Relaxed crystal structures

LiMnN2 (Pna21), relaxed in r2SCAN:
{"group": "Pna2_1", "cell": {"a": 5.345, "b": 6.438, "c": 4.983}, "sites": [["Li", "4a", 0.0836, 0.6206, 0.987], ["Mn", "4a", 0.0721, 0.1282, -0.002], ["N", "4a", 0.0477, 0.096, 0.3477], ["N", "4a", 0.1087, 0.6538, 0.4092]]}

Li2MnOSe (I4/mmm), relaxed in r2SCAN:
{"group": "I4/mmm", "cell": {"a": 8.093, "c": 8.013}, "sites": [["Li", "8j", 0.2659, 0.5, 0], ["Li", "8f", 0.25, 0.25, 0.25], ["Mn", "8i", 0.2603, 0, 0], ["Se", "4e", 0, 0, 0.2474], ["Se", "4d", 0, 0.5, 0.25], ["O", "8h", 0.2498, 0.2498, 0]]}

Li2Mn2OSe2 (I4/mmm), relaxed in r2SCAN:
{"group": "I4/mmm", "cell": {"a": 4.132, "c": 13.395}, "sites": [["Li", "4e", 0, 0, 0.1661], ["Mn", "4c", 0, 0.5, 0], ["Se", "4e", 0, 0, 0.3607], ["O", "2a", 0, 0, 0]]}

Li2Mn2OSe2 (I4/mmm), relaxed in r2SCAN:
{"group": "I4/mmm", "cell": {"a": 4.138, "c": 13.543}, "sites": [["Li", "4d", 0, 0.5, 0.25], ["Mn", "4c", 0, 0.5, 0], ["Se", "4e", 0, 0, 0.3592], ["O", "2a", 0, 0, 0]]}

LiMn2NSe (P4/mmm), relaxed in r2SCAN:
{"group": "P4/mmm", "cell": {"a": 4.039, "c": 4.25}, "sites": [["Li", "1b", 0, 0, 0.5], ["Mn", "2f", 0, 0.5, 0], ["N", "1a", 0, 0, 0], ["Se", "1d", 0.5, 0.5, 0.5]]}

Li2MnOSe (Imma), relaxed in r2SCAN:
{"group": "Imma", "cell": {"a": 7.97, "b": 5.739, "c": 5.757}, "sites": [["Mn", "4a", 0, 0, 0], ["Li", "4b", 0, 0, 0.5], ["Li", "4c", 0.25, 0.25, 0.25], ["Se", "4d", 0.25, 0.25, 0.75], ["O", "4e", 0, 0.25, 0.2407]]}

Li2Mn2OS2 (Cmce), relaxed in r2SCAN:
{"group": "Cmce", "cell": {"a": 5.721, "b": 12.674, "c": 5.798}, "sites": [["O", "4a", 0, 0, 0], ["Mn", "8e", 0.25, 0.0266, 0.25], ["Li", "8f", 0, 0.171, 0.9218], ["S", "8f", 0, 0.3596, 0.0026]]}

Li2Mn3O2Se2 (P21/m), relaxed in r2SCAN:
{"group": "P2_1/m", "cell": {"a": 5.79, "b": 5.763, "c": 7.988, "beta": 90.19}, "sites": [["Mn", "2a", 0, 0, 0], ["Mn", "2b", 0.5, 0, 0], ["Mn", "2c", 0, 0, 0.5], ["Li", "2d", 0.5, 0, 0.5], ["Li", "2e", 0.2737, 0.25, 0.2583], ["O", "2e", 0.2522, 0.25, 0.0207], ["O", "2e", 0.2337, 0.25, 0.4849], ["Se", "2e", 0.7479, 0.25, 0.2408], ["Se", "2e", 0.7504, 0.25, 0.7593]]}

Li2MnOS (I4/mmm), relaxed in r2SCAN:
{"group": "I4/mmm", "cell": {"a": 7.941, "c": 7.756}, "sites": [["Li", "8j", 0.2729, 0.5, 0], ["Li", "8f", 0.25, 0.25, 0.25], ["Mn", "8i", 0.266, 0, 0], ["S", "4e", 0, 0, 0.2436], ["S", "4d", 0, 0.5, 0.25], ["O", "8h", 0.253, 0.253, 0]]}

LiMnCl3 (R3c), relaxed in r2SCAN:
{"group": "R3c", "cell": {"a": 6.332, "c": 17.422}, "sites": [["Li", "6a", 0, 0, 0.308], ["Mn", "6a", 0, 0, 0.0014], ["Cl", "18b", 0.0219, 0.3491, 0.0744]]}

Li2MnOSe (P4/mbm), relaxed in r2SCAN:
{"group": "P4/mbm", "cell": {"a": 5.64, "c": 4.069}, "sites": [["Li", "4g", 0.2427, 0.7427, 0], ["Mn", "2b", 0, 0, 0.5], ["O", "2a", 0, 0, 0], ["Se", "2c", 0, 0.5, 0.5]]}

Li2MnOSe (Pmma), relaxed in r2SCAN:
{"group": "Pmma", "cell": {"a": 5.744, "b": 3.968, "c": 5.754}, "sites": [["Mn", "2a", 0, 0, 0], ["Li", "2c", 0, 0, 0.5], ["Li", "2f", 0.25, 0.5, 0.2826], ["Se", "2f", 0.25, 0.5, 0.7546], ["O", "2e", 0.25, 0, 0.2496]]}

Li2MnOSe (P42/mmc), relaxed in r2SCAN:
{"group": "P4_2/mmc", "cell": {"a": 4.054, "c": 7.945}, "sites": [["O", "2a", 0, 0, 0], ["Mn", "2c", 0, 0.5, 0], ["Li", "2d", 0, 0.5, 0.5], ["Li", "2e", 0, 0, 0.25], ["Se", "2f", 0.5, 0.5, 0.25]]}
